Relaxed structures: Pmmn CuTe(001) on Cmcm Ca3VN3(010)

7 cells of CuTe(001) on 2 of Ca3VN3(010), with [120] along [100]; the film is strained by −0.8% and −3.0% in the plane and +2.1% along its normal. The learned potential PET-MAD placed the film on the substrate, for up to three pairs of terminations. DFT then relaxed up to 6 Å on each side of the interface, with the rest of the substrate held and the rest of the film rigid, and the same atoms of each slab alone.

The interface (60 Ca, 28 Cu, 60 N, 28 Te and 20 V atoms), relaxed in r2SCAN+rVV10:
196
Lattice="0 8.4955 0 -10.0928 0 0 0 0 51.2" pbc="T T F"
Ca -8.831 4.247 6.816
Ca -3.785 4.247 6.816
Ca -6.309 1.919 7.101
Ca -1.262 1.919 7.101
Ca -6.306 6.57 7.101
Ca -1.259 6.57 7.101
N -8.837 1.682 7.188
N -3.791 1.682 7.188
N -6.315 4.245 7.169
N -1.269 4.245 7.169
N -8.841 6.802 7.187
N -3.795 6.802 7.187
V -8.828 8.492 7.835
V -3.781 8.492 7.835
V -6.305 4.245 8.957
V -1.259 4.245 8.957
N -8.832 8.493 9.642
N -3.785 8.493 9.642
Ca -8.83 2.417 9.733
Ca -3.783 2.417 9.733
N -6.309 2.587 9.666
N -1.263 2.587 9.666
N -6.31 5.906 9.661
N -1.264 5.906 9.661
Ca -8.833 6.073 9.732
Ca -3.787 6.073 9.732
Ca -6.307 8.493 9.826
Ca -1.26 8.493 9.826
Ca -8.831 0 12.035
Ca -3.785 0 12.035
Ca -6.308 2.432 12.109
Ca -1.262 2.432 12.109
Ca -6.308 6.063 12.109
Ca -1.262 6.063 12.109
N -6.308 0 12.227
N -1.262 0 12.227
N -8.831 2.604 12.2
N -3.785 2.604 12.2
N -8.831 5.891 12.2
N -3.785 5.891 12.2
V -8.831 4.248 12.952
V -3.785 4.248 12.952
V -6.308 0 14.04
V -1.262 0 14.04
N -6.308 1.643 14.792
N -1.262 1.643 14.792
N -8.831 4.248 14.765
N -3.785 4.248 14.765
N -6.308 6.852 14.792
N -1.262 6.852 14.792
Ca -8.831 1.815 14.883
Ca -3.785 1.815 14.883
Ca -8.831 6.68 14.883
Ca -3.785 6.68 14.883
Ca -6.308 4.248 14.957
Ca -1.262 4.248 14.957
Ca -8.831 4.248 17.194
Ca -3.785 4.248 17.194
Ca -6.308 1.815 17.268
Ca -1.262 1.815 17.268
Ca -6.308 6.68 17.268
Ca -1.262 6.68 17.268
N -8.831 1.643 17.359
N -3.785 1.643 17.359
N -6.308 4.248 17.386
N -1.262 4.248 17.386
N -8.831 6.852 17.359
N -3.785 6.852 17.359
V -8.831 0 18.11
V -3.785 0 18.11
V -6.308 4.248 19.199
V -1.262 4.248 19.199
N -8.831 0 19.923
N -3.785 0 19.923
Ca -8.831 2.432 20.042
Ca -3.785 2.432 20.042
N -6.308 2.604 19.95
N -1.262 2.604 19.95
N -6.308 5.891 19.95
N -1.262 5.891 19.95
Ca -8.831 6.063 20.042
Ca -3.785 6.063 20.042
Ca -6.308 0 20.116
Ca -1.262 0 20.116
Ca -8.831 0 22.352
Ca -3.785 0 22.352
Ca -6.308 2.432 22.426
Ca -1.262 2.432 22.426
Ca -6.308 6.063 22.426
Ca -1.262 6.063 22.426
N -6.308 0 22.545
N -1.262 0 22.545
N -8.831 2.604 22.518
N -3.785 2.604 22.518
N -8.831 5.891 22.518
N -3.785 5.891 22.518
V -8.831 4.248 23.269
V -3.785 4.248 23.269
V -6.308 0 24.358
V -1.262 0 24.358
N -6.308 1.643 25.109
N -1.262 1.643 25.109
N -8.831 4.248 25.082
N -3.785 4.248 25.082
N -6.308 6.852 25.109
N -1.262 6.852 25.109
Ca -8.831 1.815 25.2
Ca -3.785 1.815 25.2
Ca -8.831 6.68 25.2
Ca -3.785 6.68 25.2
Ca -6.308 4.248 25.274
Ca -1.262 4.248 25.274
Ca -8.832 4.225 27.504
Ca -3.784 4.274 27.506
N -3.79 1.642 27.648
N -8.829 1.661 27.618
Ca -6.308 1.83 27.616
Ca -1.264 1.825 27.62
N -1.262 4.249 27.642
Ca -6.308 6.672 27.614
Ca -1.263 6.673 27.621
N -3.787 6.842 27.617
N -8.829 6.859 27.648
N -6.309 4.252 27.662
V -8.832 0.022 28.363
V -3.787 8.48 28.364
V -1.262 4.247 29.443
V -6.308 4.253 29.465
N -8.887 0.017 30.13
N -6.312 2.572 30.106
N -1.272 2.566 30.07
N -6.306 5.936 30.105
N -1.263 5.926 30.074
N -3.731 8.486 30.131
Ca -3.782 2.31 30.319
Ca -8.845 6.189 30.308
Ca -8.835 2.321 30.467
Ca -3.77 6.183 30.478
Ca -6.316 0 30.64
Ca -1.26 0.016 30.705
Te -0.576 1.959 33.442
Te -6.324 4.347 33.448
Te -7.776 0.714 33.516
Te -3.455 3.161 33.48
Te -9.193 5.558 33.496
Te -1.986 6.753 33.458
Te -4.863 7.991 33.512
Cu -1.294 0.115 35.133
Cu -4.153 1.349 35.173
Cu -7.049 2.523 35.155
Cu -9.906 3.76 35.175
Cu -2.749 4.953 35.179
Cu -5.592 6.174 35.15
Cu -8.482 7.367 35.179
Cu -6.307 0.098 35.719
Cu -9.262 1.339 35.692
Cu -1.96 2.521 35.716
Cu -4.973 3.784 35.715
Cu -7.672 4.92 35.712
Cu -0.595 6.199 35.717
Cu -3.41 7.38 35.715
Te -2.725 0.714 37.37
Te -5.592 1.921 37.375
Te -8.489 3.133 37.366
Te -1.278 4.36 37.362
Te -4.161 5.569 37.375
Te -7.057 6.781 37.374
Te -9.922 8.009 37.362
Te -7.767 0.714 40.647
Te -0.558 1.928 40.647
Te -3.442 3.141 40.647
Te -6.325 4.355 40.647
Te -9.209 5.569 40.647
Te -2 6.782 40.647
Te -4.883 7.996 40.647
Cu -1.276 0.105 42.324
Cu -4.159 1.319 42.324
Cu -7.043 2.533 42.324
Cu -9.926 3.746 42.324
Cu -2.717 4.96 42.324
Cu -5.601 6.174 42.324
Cu -8.485 7.387 42.324
Cu -6.322 0.102 42.877
Cu -9.206 1.315 42.877
Cu -1.997 2.529 42.877
Cu -4.881 3.743 42.877
Cu -7.764 4.956 42.877
Cu -0.555 6.17 42.877
Cu -3.439 7.384 42.877
Te -2.719 0.71 44.562
Te -5.603 1.924 44.562
Te -8.487 3.138 44.562
Te -1.278 4.351 44.562
Te -4.161 5.565 44.562
Te -7.045 6.778 44.562
Te -9.928 7.992 44.562

The strained slab of Pmmn CuTe(001) alone (28 Cu and 28 Te atoms), relaxed in r2SCAN+rVV10:
56
Lattice="0 8.4955 0 -10.0928 0 0 0 0 24" pbc="T T F"
Te -7.777 0.713 6.483
Te -0.568 1.932 6.481
Te -3.452 3.143 6.479
Te -6.335 4.353 6.481
Te -9.219 5.571 6.484
Te -2.01 6.785 6.479
Te -4.894 7.996 6.478
Cu -1.296 0.113 8.161
Cu -4.171 1.322 8.159
Cu -7.054 2.531 8.165
Cu -9.941 3.751 8.165
Cu -2.736 4.966 8.161
Cu -5.616 6.175 8.161
Cu -8.492 7.388 8.167
Cu -6.325 0.103 8.708
Cu -9.224 1.324 8.704
Cu -2.015 2.54 8.707
Cu -4.895 3.75 8.707
Cu -7.775 4.96 8.708
Cu -0.575 6.181 8.705
Cu -3.454 7.391 8.707
Te -2.732 0.717 10.383
Te -5.613 1.928 10.383
Te -8.497 3.141 10.382
Te -1.291 4.359 10.382
Te -4.173 5.569 10.384
Te -7.054 6.782 10.384
Te -9.941 7.999 10.38
Te -7.769 0.719 13.581
Te -0.56 1.932 13.581
Te -3.444 3.146 13.581
Te -6.328 4.36 13.581
Te -9.211 5.573 13.581
Te -2.002 6.787 13.581
Te -4.886 8.001 13.581
Cu -1.278 0.11 15.258
Cu -4.162 1.324 15.258
Cu -7.045 2.537 15.258
Cu -9.929 3.751 15.258
Cu -2.72 4.965 15.258
Cu -5.603 6.178 15.258
Cu -8.487 7.392 15.258
Cu -6.325 0.106 15.811
Cu -9.208 1.32 15.811
Cu -1.999 2.534 15.811
Cu -4.883 3.747 15.811
Cu -7.767 4.961 15.811
Cu -0.557 6.175 15.811
Cu -3.441 7.388 15.811
Te -2.722 0.715 17.496
Te -5.605 1.928 17.496
Te -8.489 3.142 17.496
Te -1.28 4.356 17.496
Te -4.164 5.569 17.496
Te -7.047 6.783 17.496
Te -9.931 7.997 17.496
